Relaxed structures from a DFT study of Pt7Zn12 (Pbam)

They can include metastable forms and reference structures, such as a clean host or a free molecule. Learned potentials proposed many of the starting structures, and made any amorphous part.

A crystal (Pt7Zn12), relaxed in rev-vdW-DF2:
{"group": "Pbam", "cell": {"a": 6.995, "b": 29.053, "c": 2.788}, "sites": [["Pt", "2c", 0, 0.5, 0], ["Pt", "4g", 0.0077, 0.6443, 0], ["Pt", "4g", 0.0376, 0.0673, 0], ["Pt", "4g", 0.0379, 0.2188, 0], ["Zn", "4h", 0.1234, 0.5713, 0.5], ["Zn", "4h", 0.1286, 0.1432, 0.5], ["Zn", "4h", 0.1402, 0.7162, 0.5], ["Zn", "4h", 0.1833, 0.9918, 0.5], ["Zn", "4h", 0.2286, 0.3012, 0.5], ["Zn", "4h", 0.2463, 0.8989, 0.5]]}
